Relaxed surfaces of Rb2Mg7Mo12O32 (R-3m)

Miller indices refer to the conventional cell with roughly a = 5.8 Å, c = 65.9 Å. A slab's termination, or an adsorbate's site, needn't be the most stable one. Unless it was free, the lattice is the bulk crystal's, which may come from another functional.

A (1 0 -1 10) slab (21 Mg, 36 Mo, 96 O and 6 Rb atoms), relaxed in r2SCAN with the first 63 atoms held:
159
Lattice="5.7824 0 0 0 27.6564 0 0 0 29.0752" pbc="T T F"
O 0 18.734 12.335
O 1.324 8.89 12.371
O 4.458 8.89 12.371
Mg 0 24.22 12.369
O 2.891 18.591 12.461
O 0 15.565 12.621
Mg 2.891 9.936 12.714
O 2.891 15.422 12.748
O 1.567 25.266 12.712
O 4.215 25.266 12.712
O 2.891 6.508 13.14
O 0 6.7 13.07
Mg 0 12.221 13.077
Rb 2.891 3.646 13.288
Mo 0 20.609 13.255
O 1.572 13.255 13.433
O 4.21 13.255 13.433
Mo 1.268 27.238 13.353
Mo 4.514 27.238 13.353
O 0 22.659 13.55
O 2.891 22.545 13.821
O 1.394 1.448 13.867
O 4.389 1.448 13.867
Mo 0 8.614 13.971
Mo 1.275 15.236 14.059
Mo 4.507 15.236 14.059
Mg 2.891 24.595 14.178
O 0 10.669 14.253
O 1.459 20.089 14.44
O 4.324 20.089 14.44
O 2.891 10.528 14.535
Mg 2.891 18.589 14.538
O 2.891 26.65 14.54
O 1.459 17.089 14.635
O 4.324 17.089 14.635
O 0 26.51 14.822
Mg 2.891 12.583 14.897
Mo 1.275 21.942 15.016
Mo 4.507 21.942 15.016
Mo 0 0.908 15.104
O 1.394 8.074 15.208
O 4.389 8.074 15.208
O 2.891 14.634 15.255
O 0 14.519 15.525
O 1.572 23.923 15.642
O 4.21 23.923 15.642
Mo 1.268 9.94 15.722
Mo 4.514 9.94 15.722
Rb 2.891 5.876 15.787
Mo 0 16.569 15.82
O 2.891 3.014 15.935
O 0 2.822 16.005
Mg 0 24.957 15.998
O 2.891 21.756 16.327
O 1.567 11.912 16.363
O 4.215 11.912 16.363
Mg 2.891 27.243 16.361
O 0 21.614 16.454
O 2.891 18.587 16.614
O 1.324 0.632 16.704
O 4.458 0.632 16.704
Mg 0 12.958 16.707
O 0 18.445 16.74
O 3.002 24.422 7.867
Rb 5.57 27.142 8.146
O 5.765 24.533 8.172
Mg 2.889 21.031 8.543
O 2.95 12.454 8.628
O 4.4 22.131 8.872
O 1.507 22.223 8.866
O 0.076 12.821 9.052
Mg 2.942 9.327 9.205
Mo 4.29 23.947 9.178
Mo 1.681 24.122 9.356
O 2.939 19.391 9.476
O 1.429 10.341 9.552
O 4.426 10.356 9.573
O 0.058 19.442 9.829
O 1.565 26.08 9.802
Mo 1.611 12.213 9.938
Mo 2.896 5.661 10.107
Mo 4.249 12.247 10.083
Mg 0.107 21.475 10.096
O 4.377 25.798 10.11
O 2.893 7.654 10.165
O 4.547 16.982 10.43
O 1.733 14.486 10.452
O 0.003 7.473 10.588
O 4.272 14.294 10.618
Mg 0.054 15.49 10.627
O 0.12 23.568 10.557
O 1.306 17.046 10.662
Mg 0.021 9.617 10.778
Mo 2.948 16.12 10.828
O 3.09 23.541 10.855
Mo 1.652 18.922 10.984
Mo 4.198 18.896 10.957
O 1.463 4.99 11.076
O 4.327 4.99 11.077
Mo 2.857 25.569 11.098
O 0.013 11.679 11.285
O 2.858 11.49 11.495
Rb 0.011 2.625 11.566
O 4.469 20.837 11.631
Mo 1.581 6.972 11.732
Mo 4.204 6.974 11.734
O 1.369 20.863 11.662
Mo 2.894 13.48 11.811
O 5.779 27.625 11.936
Mg 2.93 21.941 11.985
O 2.867 27.459 11.992
O 0.002 9.554 17.138
O 2.913 9.706 17.069
Mg 2.868 15.208 17.115
Mo 1.583 2.564 17.342
Mo 4.207 2.555 17.337
Mo 2.867 23.612 17.253
O 1.308 16.296 17.411
O 4.425 16.308 17.402
Rb 5.776 6.912 17.515
O 3.068 25.647 17.542
O 0.096 25.562 17.79
O 4.33 4.545 17.975
O 1.465 4.55 17.981
Mo 2.937 11.598 17.987
Mo 1.564 18.25 18.056
Mo 4.201 18.272 18.061
O 2.716 13.625 18.227
O 4.394 23.194 18.325
Mg 0.067 27.6 18.293
Mg 5.782 21.716 18.383
O 0.007 2.073 18.484
O 5.657 13.592 18.508
O 1.511 23.031 18.499
O 1.306 20.171 18.693
O 4.454 20.218 18.749
O 2.895 1.905 18.913
Mo 2.9 3.891 18.954
O 1.377 11.353 18.962
Mg 5.674 15.63 18.981
Mo 1.631 24.984 18.991
O 5.765 17.698 19.189
Mo 4.266 25.069 19.168
O 4.187 11.045 19.29
O 1.463 26.892 19.495
O 4.441 26.931 19.527
Mo 2.873 19.692 19.587
Mo 4.112 13.016 19.721
O 2.888 17.692 19.662
Mg 2.918 0.267 19.908
Mo 1.51 13.157 19.881
O 0.006 24.532 20.12
O 4.291 14.93 20.222
O 1.36 15.004 20.19
O 2.975 24.739 20.475
Mg 2.87 16.027 20.595
Rb 0.21 10.001 20.928
O 0.013 12.608 20.899
O 2.778 12.714 21.212

A (1 1 -2 12) slab (35 Mg, 60 Mo, 160 O and 10 Rb atoms), relaxed in r2SCAN:
265
Lattice="10.0154 0 0 3.3385 24.8996 0 0 0 29.9206" pbc="T T F"
O 2.392 8.958 8.205
O 9.863 20.772 8.184
O 6.175 9.23 8.548
Mo 8.156 21.481 8.725
O 2.067 0.876 8.815
O 6.638 22.833 9.033
O 7.332 1.126 9.123
O 6.729 4 9.1
Rb 8.703 5.962 9.139
Rb 4.735 6.799 9.129
Mo 4.782 10.311 9.131
O 7.424 19.772 9.121
O 2.134 14.58 9.229
O 12.539 20.112 9.177
O 11.49 22.826 9.161
O 3.241 11.552 9.28
O 6.761 17.059 9.347
O 4.454 2.626 9.368
O 9.121 8.597 9.445
Mg 3.274 23.243 9.356
O 8.137 11.315 9.461
Mg 9.93 11.801 9.646
Mo 6.147 2.472 9.668
O 7.449 14.445 9.704
Mo 6.031 21.083 9.749
Mo 2.61 9.623 9.786
Mo 10.99 20.992 9.819
Mg 10.118 24.102 9.766
Mo 0.925 1.775 9.896
O 9.417 2.96 9.913
Mg 6.693 24.659 9.873
Mg 8.336 18.227 10.02
Mg 6.783 12.598 10.139
Mo 7.606 9.526 10.204
Mg 3.316 13.291 10.215
Mo 5.929 15.812 10.226
O 9.199 22.313 10.156
O 9.99 0.049 10.267
Mo 10.92 15.335 10.304
O 5.174 0.255 10.431
O 9.341 16.474 10.384
O 4.249 22.054 10.439
O 10.049 13.538 10.53
O 9.977 19.385 10.473
O 4.291 16.335 10.565
O 5.01 19.499 10.621
O 10.909 10.553 10.687
O 5.93 10.798 10.655
O 5.161 13.765 10.737
O 6.718 7.84 10.758
O 1.731 8.001 10.824
Mo 8.63 1.414 10.975
Mo 3.134 20.358 11.026
Mo 9.817 8.859 11.27
Mo 8.584 14.819 11.274
O 1.765 2.408 11.404
O 6.636 2.415 11.469
O 10.85 24.731 11.565
O 12.509 18.639 11.707
O 6.541 21.385 11.655
O 11.684 21.649 11.702
O 5.797 24.507 11.708
O 9.157 7.121 11.847
O 7.511 18.646 11.786
Rb 3.744 4.354 11.932
O 6.746 15.715 11.91
O 11.745 15.781 11.91
Mg 8.366 21.949 11.85
O 4.18 7.098 12.019
O 3.163 9.87 11.972
O 8.37 10.108 12.028
O 2.471 13.014 12.037
O 7.471 13.165 11.971
Mo 0.763 0.739 12.113
Mo 10.955 19.759 12.114
Mg 4.962 10.387 12.243
Mo 5.657 0.597 12.34
Rb 10.015 4.631 12.298
Mg 4.986 22.648 12.267
Mo 7.642 8.2 12.393
Mo 10.757 14.125 12.443
Mg 3.386 16.889 12.409
Mg 1.675 11.102 12.52
Mo 5.925 19.573 12.477
Mg 11.67 23.35 12.642
O 9.286 1.95 12.659
Mo 2.641 8.072 12.704
Mo 5.725 13.984 12.738
O 4.164 1.708 12.779
O 4.256 20.773 12.781
O 8.343 23.618 12.828
O 10.897 9.206 13.018
Mg 8.337 11.796 12.968
O 5.009 17.958 13.042
O 9.245 20.672 12.966
O 3.46 23.928 12.951
O 4.167 15.091 13.136
O 9.192 15.109 13.105
O 10.009 18.158 13.103
O 5.003 12.114 13.163
O 10.161 12.34 13.212
O 1.753 6.398 13.263
O 5.933 9.097 13.272
O 6.704 6.557 13.395
Mo 3.52 0.009 13.488
Mo 8.158 18.989 13.583
Mo 4.828 7.429 13.833
Mo 3.526 13.398 13.816
O 1.667 0.897 13.956
O 6.601 1.057 14.01
O 11.541 20.049 14.124
O 5.746 23.267 14.104
O 11.676 14.224 14.277
O 2.539 17.332 14.26
O 7.531 17.302 14.339
O 6.674 20.263 14.283
O 10.772 23.178 14.326
O 8.22 8.451 14.417
O 2.417 11.717 14.383
O 6.663 14.384 14.414
Mg 3.339 20.575 14.45
O 4.157 5.719 14.483
O 9.171 5.672 14.649
O 3.358 8.708 14.552
O 7.427 11.583 14.634
Mo 9.064 24.349 14.631
Mg 10.028 9.01 14.707
Mo 5.945 18.374 14.699
Mg 10.009 21.301 14.807
Rb 8.388 2.928 14.938
Mo 2.624 6.82 14.919
Mo 10.962 18.214 14.944
Rb 4.965 3.172 14.982
Mo 5.73 12.786 14.977
Mg 8.346 15.5 14.96
Mo 4.053 24.179 15.001
Mg 6.683 9.699 15.114
Mo 10.748 12.625 15.221
Mg 6.664 21.989 15.213
O 4.183 0.428 15.272
Mo 7.628 6.651 15.29
O 9.265 19.417 15.286
O 9.197 0.381 15.437
O 3.319 22.292 15.368
Mg 3.338 10.424 15.471
O 10.029 16.616 15.507
O 4.26 19.282 15.537
O 8.472 22.548 15.504
O 5.92 7.821 15.595
O 10.018 10.737 15.637
O 9.162 13.698 15.582
O 5.016 16.776 15.644
O 4.137 13.667 15.66
O 10.946 7.732 15.816
O 5.151 10.951 15.796
O 6.753 5.043 15.911
O 1.671 5.203 15.965
Mo 3.151 17.602 16.105
Mo 11.864 23.571 16.088
Mo 8.534 12.01 16.337
Mo 9.834 6.091 16.432
O 9.988 24.442 16.525
O 10.759 21.902 16.648
O 6.531 18.66 16.709
O 4.924 24.601 16.658
O 6.683 12.842 16.818
O 2.51 15.909 16.785
O 7.5 15.89 16.815
O 11.689 18.886 16.758
O 11.683 13.041 16.878
O 5.795 21.794 16.902
O 3.217 7.072 16.97
O 7.447 10.327 16.954
Mg 8.355 19.204 16.953
O 9.19 4.392 17.142
O 8.349 7.381 17.093
O 2.421 10.226 17.14
Mo 10.967 17.015 17.182
Mo 4.036 22.927 17.216
O 4.068 4.15 17.262
Mg 5.022 7.65 17.278
Mo 10.768 11.426 17.444
Mg 5.002 19.898 17.4
Mg 3.29 14.11 17.511
Mo 5.935 16.875 17.478
Mo 9.05 22.8 17.528
Rb 3.339 1.469 17.622
Mo 7.697 5.503 17.581
Mg 1.691 8.352 17.653
Mg 11.73 20.613 17.677
Mo 2.576 5.361 17.807
Mo 5.737 11.24 17.807
O 9.221 17.835 17.95
O 4.206 17.986 17.883
O 8.322 20.892 17.893
O 3.514 21.13 17.948
O 12.512 23.902 17.902
Rb 9.609 1.746 17.988
O 4.947 15.218 18.01
O 9.946 15.284 18.011
Mg 8.327 9.051 18.07
O 9.181 12.354 18.134
O 7.535 23.879 18.074
O 0.88 6.493 18.213
O 5.008 9.351 18.219
O 4.183 12.361 18.213
O 10.151 9.614 18.266
O 5.842 6.269 18.356
O 1.574 3.692 18.516
O 6.718 3.685 18.451
Mo 8.109 16.181 18.647
Mo 6.875 22.141 18.651
Mo 4.724 4.686 18.946
Mo 3.542 10.642 18.894
O 4.946 22.999 19.096
O 11.531 17.235 19.183
O 5.783 20.447 19.234
O 9.975 23.16 19.163
O 1.667 11.501 19.3
O 10.762 20.202 19.266
O 6.715 11.615 19.447
O 2.386 14.665 19.356
O 6.643 17.462 19.391
O 8.179 5.845 19.49
O 2.428 8.945 19.482
O 7.351 14.526 19.537
Mo 5.773 15.665 19.616
O 3.364 6.051 19.653
Mo 10.764 15.188 19.694
Mg 3.361 17.709 19.706
Mo 9.086 21.474 19.717
O 7.493 8.687 19.765
Mg 9.909 18.402 19.781
Mg 8.356 12.773 19.9
O 3.937 3.14 20.007
Mo 2.413 4.325 20.024
Mg 10 6.34 20.047
Mo 5.702 10.007 20.101
Mo 4.067 21.376 20.134
Mg 6.574 6.898 20.155
Mo 10.661 9.916 20.172
O 9.243 16.554 20.217
Mo 7.206 3.628 20.253
Mg 6.762 19.199 20.275
O 8.555 19.684 20.46
O 7.571 22.402 20.475
O 8.9 3.474 20.553
Mg 3.403 7.757 20.564
O 9.931 13.941 20.573
O 3.436 19.448 20.641
O 4.154 10.887 20.743
O 4.543 16.42 20.691
Rb 4.651 0.138 20.781
O 6.624 2.1 20.82
O 6.021 4.974 20.798
O 5.203 8.174 20.759
O 9.268 11.227 20.799
Mo 11.91 20.689 20.79
Rb 11.957 24.201 20.791
O 10.054 8.167 20.888
O 1.272 5.224 21.105
Mo 8.536 9.518 21.195
O 10.517 21.77 21.373
O 6.829 10.227 21.736
O 4.284 22.042 21.715
